Relaxed structures: amorphous Si50Al38B12 oxynitride with 14% N

A learned potential made each cell by melting and quenching, and DFT then relaxed it at 0 K.

A cell of the glass, with its volume free (Al14B5N9O53Si19), relaxed in r2SCAN+rVV10:
100
Lattice="10.9619 0 0 0 10.9619 0 0 0 10.9619" pbc="T T T"
O 1.313 0.302 0.08
O 7.361 1.443 0.235
N 5.268 4.191 0.213
Al 7.203 4.493 0.207
Al 10.034 7.415 0.445
B 4.172 3.493 0.509
N 0.606 8.388 0.636
O 10.385 5.685 0.67
O 9.846 10.367 0.671
N 2.934 2.959 0.784
N 8.453 8.075 1.189
O 3.159 7.679 1.381
N 0.607 3.674 1.456
O 5.579 6.917 1.478
B 2.011 3.514 1.752
N 7.744 4.994 1.828
Si 1.668 7.895 1.822
Si 8.951 9.636 1.869
Al 7.457 1.323 2.002
Al 7.319 6.753 1.95
Si 0.037 5.091 2.145
O 7.796 10.611 2.316
O 8.646 2.553 2.426
O 1.215 6.225 2.613
Al 4.396 7.521 2.606
O 5.946 1.636 2.864
O 2.492 4.032 2.965
Si 8.464 4.052 3.022
O 9.967 9.361 3.114
O 1.593 8.716 3.188
O 9.931 4.909 3.298
O 4.917 8.853 3.519
O 7.231 7.168 3.607
Si 2.439 5.441 3.743
O 3.738 6.308 3.668
Si 0.314 9.311 4.051
Si 5.237 1.198 4.214
O 3.621 1.038 4.263
O 7.898 4.018 4.52
O 0.942 10.724 4.495
O 5.89 10.828 4.894
Si 5.161 9.382 5
Al 2.583 10.817 4.992
Si 6.94 6.938 5.102
O 1.902 5.291 5.241
O 0.019 8.233 5.197
O 5.617 2.479 5.314
O 6.079 5.663 5.553
Al 7.41 2.948 5.745
O 6.231 8.318 5.79
N 3.669 9.535 5.794
O 8.213 1.438 5.89
O 8.297 7.124 6.008
Al 10.072 7.249 6.234
B 4.837 2.661 6.487
Si 1.232 5.085 6.715
O 10.741 5.75 6.682
O 4.515 3.924 6.87
Si 5.283 5.345 6.916
O 10.059 0.044 6.971
O 1.67 10.348 7.02
Si 8.498 0.467 7.097
O 4.4 1.54 7.084
O 1.303 3.486 7.063
O 4.202 6.519 7.106
Al 7.71 8.491 7.104
O 7.552 10.166 7.182
O 7.174 3.372 7.405
Si 3.062 9.507 7.355
O 9.611 8.384 7.562
O 9.879 3.105 7.867
Si 0.367 10.766 7.904
O 1.973 5.69 8.037
O 2.578 8.188 8.135
Si 0.415 2.795 8.211
O 6.243 5.497 8.204
Si 3.18 6.709 8.359
O 3.928 10.32 8.444
O 0.809 1.249 8.468
Si 4.337 0.916 8.595
Al 8.342 3.003 8.596
O 7.067 7.746 8.553
O 8.266 1.139 8.711
B 10.063 8.633 8.837
B 6.744 6.46 8.982
O 5.788 0.93 9.249
N 10.947 9.697 9.198
O 3.285 1.754 9.413
O 0.683 3.205 9.82
O 3.892 6.497 9.773
O 9.473 7.8 9.783
Si 7.181 0.494 9.924
O 7.374 9.884 10.132
O 8.68 3.789 10.225
Al 7.692 8.177 10.339
N 6.929 6.305 10.383
Al 1.987 1.852 10.514
Al 10.414 3.912 10.917
Al 5.088 6.07 10.945
Si 0.309 10.005 10.925

A cell of the glass, with its volume free (Al14B4N8O51Si18), relaxed in r2SCAN+rVV10:
95
Lattice="10.4968 0 0 0 10.4968 0 0 0 10.4968" pbc="T T T"
Si 0.76 5.34 0.005
O 0.093 7.041 0.006
O 3.805 1.266 0.127
N 10.007 4.151 0.184
Si 9.024 0.194 0.261
O 4.716 6.848 0.257
O 10.234 9.583 0.317
O 1.302 2.038 0.432
Si 0.926 8.491 0.393
Al 6.844 8.774 0.568
O 9.343 1.587 1
Si 10.464 2.743 1.142
Si 2.688 1.682 1.212
O 7.685 10.26 1.165
O 1.659 5.189 1.348
O 6.347 4.732 1.383
Al 5.616 6.241 1.568
O 6.339 2.436 1.804
O 6.738 7.653 1.895
O 1.463 8.44 1.899
O 3.062 3.018 2.059
O 2.512 0.366 2.159
B 6.276 3.703 2.262
Al 7.056 1.047 2.476
Si 1.87 4.068 2.559
N 0.437 3.089 2.749
Si 2.401 9.402 2.822
O 3.83 8.614 2.916
O 5.682 0.083 3.091
O 4.849 6.233 3.16
Al 7.403 7.731 3.525
O 6.13 3.965 3.65
O 8.118 1.52 3.74
O 8.412 9.093 3.715
O 2.247 4.749 3.94
Si 4.497 7.541 3.93
O 10.451 0.317 4.076
O 7.659 6.151 4.108
Al 0.21 2.008 4.259
O 1.968 9.441 4.344
O 5.911 8.399 4.425
Si 5.649 10.125 4.603
Si 6.676 5.033 4.74
Si 9.461 9.756 4.728
O 3.629 7.345 5.338
Al 7.769 1.625 5.429
O 1.638 2.243 5.416
Al 2.459 3.847 5.378
O 10.152 8.422 5.427
O 7.68 3.919 5.55
O 6.274 0.721 5.57
O 9.495 2.547 5.637
B 9.039 3.939 5.639
Al 2.733 8.912 5.725
O 4.114 3.564 5.798
O 9.952 4.877 5.793
O 4.43 9.764 5.776
O 5.784 5.804 5.872
O 8.733 0.021 6.02
O 1.671 4.805 6.768
Al 4.471 6.455 6.8
Si 10.358 7.894 6.91
O 1.571 7.907 7.034
Al 1.953 1.437 7.073
O 2.36 10.12 7.122
Si 5.117 9.564 7.347
O 7.808 1.81 7.436
Si 4.234 3.564 7.412
Si 0.084 5.041 7.438
Al 9.613 2.165 7.474
O 6.679 9.313 7.488
N 9.812 6.54 7.703
Al 8.267 10.077 7.714
O 0.42 1.168 7.756
O 3.092 2.49 7.874
N 3.806 5.18 7.919
N 4.127 8.194 7.912
O 5.725 3.265 7.972
B 2.391 5.124 8.042
O 9.656 8.919 8.008
Si 2.432 8.822 8.149
N 9.687 3.806 8.163
O 4.564 0.269 8.273
Si 6.919 2.499 8.703
N 1.376 5.314 8.962
O 8.62 0.374 9.237
Al 9.254 7.502 9.176
B 9.191 3.808 9.5
O 6.301 1.402 9.715
O 7.904 3.347 9.66
Si 4.966 0.557 9.819
N 2.257 8.682 9.798
O 7.811 8.012 9.877
Al 4.107 8.12 9.902
O 5.262 9.5 10.406

A cell of the glass, with its volume free (Al15B4N9O53Si19), relaxed in r2SCAN+rVV10:
100
Lattice="10.9296 0 0 0 10.9296 0 0 0 10.9296" pbc="T T T"
O 1.955 7.234 0.376
Si 5.489 6.601 0.612
O 6.976 7.237 0.725
N 0.359 4.72 0.847
O 10.741 10.225 0.831
O 3.811 0.199 1.051
O 8.203 0.182 1.11
O 5.369 5.064 1.068
Al 3.202 8.368 1.077
Si 3.964 4.193 1.189
Si 1.364 5.942 1.44
O 2.858 5.301 1.642
O 4.663 7.555 1.697
Si 9.478 10.329 1.83
B 10.725 3.916 1.93
O 0.364 2.644 2.082
O 3.93 3.009 2.323
O 9.182 8.853 2.408
Si 3.26 10.905 2.552
N 0.888 6.938 2.711
N 3.082 9.171 2.691
O 1.738 0.555 2.781
O 9.765 4.317 2.771
N 9.833 0.537 3.11
Si 0.415 1.416 3.098
Al 10.213 7.714 3.238
B 3.897 3.458 3.598
Al 4.537 8.181 3.623
Al 1.843 8.171 3.655
O 4.39 4.684 3.839
N 4.199 0.55 3.875
O 7.084 4.731 3.927
Si 8.564 1.129 4.013
Al 8.813 4.885 4.069
O 7.249 0.321 4.22
O 9.269 6.635 4.22
O 0.369 8.861 4.326
O 5.472 6.813 4.37
O 3.336 2.749 4.627
Si 5.72 5.198 4.582
B 3.408 1.4 4.698
O 0.519 1.851 4.671
O 8.692 2.526 4.699
O 5.517 9.172 4.829
Al 5.655 0.005 4.885
O 3.138 7.977 4.885
O 2.665 0.864 5.784
O 9.122 4.798 5.88
Al 5.811 7.731 5.908
Si 1.024 1.09 5.989
Al 9.069 6.739 6.009
Si 0.233 8.991 5.985
O 5.499 4.734 6.125
O 9.786 8.33 6.323
O 0.369 10.585 6.278
Al 8.654 3.15 6.369
N 7.33 7.064 6.434
O 5.436 0.702 6.538
O 1.427 8.085 6.623
Si 3.063 8.295 6.565
O 7.042 2.935 7.051
N 4.45 7.437 7.141
O 0.838 2.119 7.211
O 3.217 9.768 7.176
O 9.303 1.909 7.349
Al 3.845 0.423 7.394
Si 5.966 4.11 7.55
O 9.21 6.53 8.027
Si 7.524 6.611 7.995
O 3.017 1.915 8.111
B 1.741 2.437 8.138
Al 6.249 1.425 8.154
O 4.107 4.963 8.328
O 6.826 5.203 8.42
O 5.29 2.936 8.517
Si 4.112 6.563 8.567
O 2.577 7.071 8.771
O 4.794 0.379 8.932
Si 9.311 1.589 8.936
O 1.659 3.392 9.105
Al 3.636 3.405 9.093
O 7.123 7.691 9.12
O 10.31 0.336 9.192
O 0.31 5.602 9.237
N 7.664 0.984 9.338
Si 10.3 6.857 9.251
N 0.275 8.353 9.41
O 9.864 2.899 9.75
Si 1.869 8.026 9.821
Al 0.221 4.051 10.031
O 4.781 6.842 10.082
Al 10.369 9.842 10.102
O 8.532 9.373 10.341
O 3.032 9.179 10.384
O 9.27 6.925 10.534
Si 7.934 7.818 10.504
Al 4.447 10.565 10.463
Si 7.496 10.77 10.593
O 3.707 3.421 10.779
O 6.078 10.049 10.833

A cell of the glass, with its volume free (Al14B5N9O53Si19), relaxed in r2SCAN+rVV10:
100
Lattice="10.3547 0 0 0 10.3547 0 0 0 10.3547" pbc="T T T"
Si 7.761 1.028 0.008
Si 6.882 7.685 0.012
O 6.168 9.094 0.108
O 9.655 5.933 0.634
O 6.301 1.165 0.762
O 4.008 10.027 0.771
Al 0.22 4.457 0.88
O 1.902 4.791 0.974
Si 3.439 5.031 1.007
O 8.784 0.347 1.122
B 3.939 2.422 1.127
O 7.038 4.527 1.088
O 1.194 2.157 1.23
Si 5.589 10.115 1.181
O 4.328 3.716 1.288
O 7.003 7.238 1.543
O 1.62 9.753 1.722
O 1.784 7.371 1.898
B 1.075 8.538 1.921
Al 7.615 5.771 2.107
B 0.219 2.307 2.154
O 9.865 3.501 2.173
O 3.905 1.674 2.283
O 3.994 5.83 2.388
Al 3.126 10.219 2.456
N 10.095 8.542 2.582
Si 9.36 10.204 2.592
O 5.642 9.915 2.776
N 10.281 1.211 3.133
Al 2.825 7.021 3.22
O 8.861 6.056 3.388
O 3.56 8.633 3.458
O 6.553 5.366 3.612
O 1.985 3.645 3.696
Si 4.916 5.211 3.719
Si 9.971 7.253 3.709
O 8.228 10.1 3.72
Al 3.373 2.491 3.846
O 2.507 0.887 3.931
O 1.126 6.243 4.048
O 4.604 3.716 4.162
Al 6.634 10.013 4.215
Si 0.95 0.947 4.45
Si 1.135 4.633 4.61
Al 8.06 5.017 4.744
N 4.129 6.372 4.739
Al 4.672 8.178 4.807
O 6.527 8.245 4.87
O 9.94 4.369 5.018
O 7.731 3.267 5.079
O 0.763 9.855 5.111
N 9.54 7.795 5.273
N 5.854 0.889 5.422
O 0.698 2.074 5.604
O 3.458 1.968 5.93
Al 9.458 2.773 5.852
Si 7.882 7.789 5.911
Si 6.902 2.102 5.955
O 2.13 4.55 6.042
Si 0.382 8.682 6.125
N 4.062 9.288 6.156
O 8.336 1.37 6.349
Al 3.597 5.665 6.33
N 7.816 6.056 6.31
Si 4.482 0.561 6.453
O 1.747 7.854 6.473
Si 2.817 3.152 6.87
O 7.864 9.019 6.903
O 4.207 4.149 7.109
O 6.246 2.918 7.2
Si 3.175 8.309 7.224
O 9.239 3.813 7.397
O 3.865 6.877 7.48
Al 8.741 0.067 7.647
Si 8.714 5.452 7.648
O 10.334 9.386 7.559
B 5.392 3.755 7.843
O 4.424 0.803 8.046
O 9.89 1.433 8.246
O 2.122 2.89 8.213
O 9.943 6.365 8.225
O 2.815 9.031 8.622
Si 9.404 2.824 8.804
O 8.001 5.115 9.041
Al 1.075 9.402 9.013
O 7.764 0.142 9.054
N 5.604 4.32 9.1
O 5.975 6.725 9.427
Al 3.469 0.314 9.473
O 1.681 0.573 9.485
B 5.126 5.683 9.486
O 0.211 3.529 9.694
O 8.317 7.799 9.667
N 8.021 2.642 9.778
Si 9.726 7.02 9.765
Al 1.651 2.291 9.864
Si 7.124 4.067 9.928
O 0.504 8.124 9.983
O 3.912 5.85 10.074
O 3.488 2.033 10.26

A cell of the glass, with its volume free (Al14B4N8O53Si19), relaxed in r2SCAN+rVV10:
98
Lattice="10.6539 0 0 0 10.6539 0 0 0 10.6539" pbc="T T T"
O 8.494 4.417 0.239
Si 9.89 3.452 0.309
Si 10.348 8.463 0.28
Al 7.263 2.871 0.393
Al 8.355 6.156 0.363
O 5.654 4.09 0.508
N 9.037 2.062 0.633
O 2.942 3.055 0.639
B 5.82 5.444 0.59
O 1.021 7.603 0.588
O 5.68 8.38 0.611
Si 2.488 7.01 0.752
N 1.436 0.382 0.944
Al 3.063 1.238 1.03
O 2.413 5.52 1.323
O 0.395 3.839 1.382
Si 1.992 3.99 1.606
O 5.21 5.998 1.808
O 3.368 7.91 1.792
O 9.94 8.996 1.819
Si 4.97 7.782 1.934
N 6.873 1.971 1.999
O 4.287 1.194 2.217
O 8.964 6.198 2.151
Al 0.174 10.567 2.23
Si 8.544 1.977 2.281
Si 5.522 1.864 2.994
O 8.732 3.52 2.986
Al 9.589 7.7 3.015
N 9.444 0.811 3.104
O 2.28 3.533 3.103
O 5.058 3.503 3.284
Si 5.437 5.072 3.324
Si 8.574 5.043 3.403
N 5.572 8.156 3.457
O 1.218 9.986 3.639
O 0.542 7.43 3.686
N 6.974 5.6 3.804
O 8.297 7.947 4.149
O 4.226 5.635 4.169
Si 6.851 7.287 4.311
Al 3.175 4.226 4.387
O 5.736 1.258 4.474
O 3.152 1.033 4.561
O 9.602 5.396 4.571
Si 1.719 0.453 4.744
Si 9.646 0.88 4.77
Al 0.478 6.074 4.842
O 3.155 8.17 4.828
O 0.54 1.516 4.896
Al 1.462 8.553 4.857
Si 4.719 8.331 4.987
O 1.902 5.2 5.183
O 9.591 10.069 5.514
Al 4.522 0.693 5.592
O 8.786 1.917 5.647
O 5.96 7.429 5.722
O 4.981 9.655 5.972
O 3.682 3.78 6.112
O 0.683 7.368 6.077
O 1.626 10.089 6.073
B 8.893 9.455 6.573
O 7.583 9.582 6.727
Al 2.703 5.193 6.79
O 5.744 2.389 7.087
N 3.415 1.222 7.244
Si 9.339 2.181 7.163
Si 4.142 2.774 7.335
O 9.5 3.788 7.28
O 3.436 6.628 7.38
Al 1.568 0.621 7.479
O 9.648 8.716 7.483
Al 6.091 9.192 7.54
O 0.052 1.433 7.553
Si 0.102 7.575 7.6
O 1.459 4.501 7.704
O 8.149 1.588 8.103
O 10.15 6.16 8.121
Si 10.605 4.584 8.16
O 5.776 0.149 8.344
Si 6.565 1.583 8.263
O 3.881 9.064 8.384
Si 3.029 7.688 8.511
O 1.412 7.999 8.451
O 4 3.627 8.681
Al 3.889 0.143 8.79
O 6.337 8.157 8.927
O 1.929 0.101 9.139
O 10.602 3.841 9.585
O 6.284 2.365 9.661
O 3.273 7.017 9.989
B 6.208 7.662 10.148
O 10.638 9.785 10.075
O 4.059 1.168 10.208
Al 4.499 2.957 10.21
B 1.125 10.573 10.285
O 9.201 7.515 10.401
N 6.622 6.285 10.473

A cell of the glass, with its volume free (Al14B5N9O53Si19), relaxed in r2SCAN+rVV10:
100
Lattice="10.6908 0 0 0 10.6908 0 0 0 10.6908" pbc="T T T"
N 0.186 0.613 0.221
Al 6.014 5.527 0.229
Si 3.314 2.479 0.348
O 7.307 1.113 0.429
N 9.103 8.348 0.485
O 4.009 9.8 0.587
O 8.685 3.39 0.98
O 2.535 1.361 1.22
O 0.685 7.113 1.463
Si 1.128 0.653 1.606
Si 7.813 2.129 1.583
O 3.85 3.429 1.552
Si 9.797 7.585 1.865
N 6.289 5.404 2.004
Si 3.396 9.423 2.014
O 8.969 6.227 2.187
O 1.75 9.886 2.16
O 8.809 1.117 2.349
O 3.071 7.911 2.42
O 6.603 2.691 2.484
O 0.399 1.346 2.908
Si 7.558 6.007 2.965
Al 1.38 7.986 2.95
B 9.777 1.629 3.144
O 2.231 4.493 3.057
O 10.307 8.424 3.149
Si 3.474 3.376 3.173
Si 6.152 4.102 3.229
O 4.247 10.117 3.218
O 2.941 1.982 3.771
O 7.425 7.434 3.773
O 9.322 2.47 4.132
O 7.442 4.778 4.058
N 4.761 3.89 4.173
Si 1.577 5.161 4.329
O 1.489 6.867 4.411
O 0.024 4.974 4.709
Si 4.775 9.716 4.674
O 6.295 10.28 4.799
O 4.663 8.133 5.011
Al 2.355 1.444 5.294
Si 7.909 7.623 5.294
O 0.807 2.628 5.532
O 1.353 0.055 5.614
Si 9.86 2.471 5.63
Al 0.085 6.475 5.6
O 8.258 9.221 5.621
O 2.349 4.618 5.677
O 9.22 6.973 5.849
B 7.131 10.064 5.83
O 3.957 10.451 5.901
Al 4.2 4.075 6.129
O 9.622 0.93 6.206
O 6.75 7.207 6.315
Si 5.119 7.261 6.342
O 4.612 5.781 6.373
B 1.658 3.441 6.451
N 2.87 2.572 6.665
Si 0.295 0.232 6.789
O 9.255 3.415 6.794
O 7.064 10.348 7.142
O 0.804 6.699 7.257
O 10.368 9.414 7.261
O 2.337 8.986 7.374
Si 3.768 9.645 7.364
N 0.796 3.988 7.569
Al 8.607 9.538 7.563
O 4.96 3.321 7.698
N 4.889 8.374 7.685
B 10.118 3.598 7.874
Al 0.919 8.345 7.958
O 0.721 0.999 8.13
Al 3.561 2.193 8.308
Si 1.311 5.406 8.282
O 3.829 0.208 8.441
O 2.92 5.408 8.421
O 8.058 8.108 8.609
O 7.113 1.805 8.663
Al 6.22 8.41 8.91
Al 5.943 3.02 9.089
O 8.818 10.469 9.192
N 9.779 3.295 9.251
Si 7.428 0.583 9.603
Al 0.474 1.946 9.602
B 3.542 5.903 9.565
O 0.681 5.812 9.683
O 0.64 8.573 9.676
O 6.231 10.067 9.654
O 2.209 2.683 9.761
N 4.62 2.005 10.05
O 6.967 4.2 9.96
O 4.602 5.192 10.015
Al 4.631 0.146 10.058
O 8.814 5.782 10.122
Si 8.288 7.31 10.1
Si 8.658 4.124 10.206
O 3.055 7.007 10.203
O 6.599 7.164 10.25
Al 10.089 9.768 10.358
Al 1.368 7.137 10.554
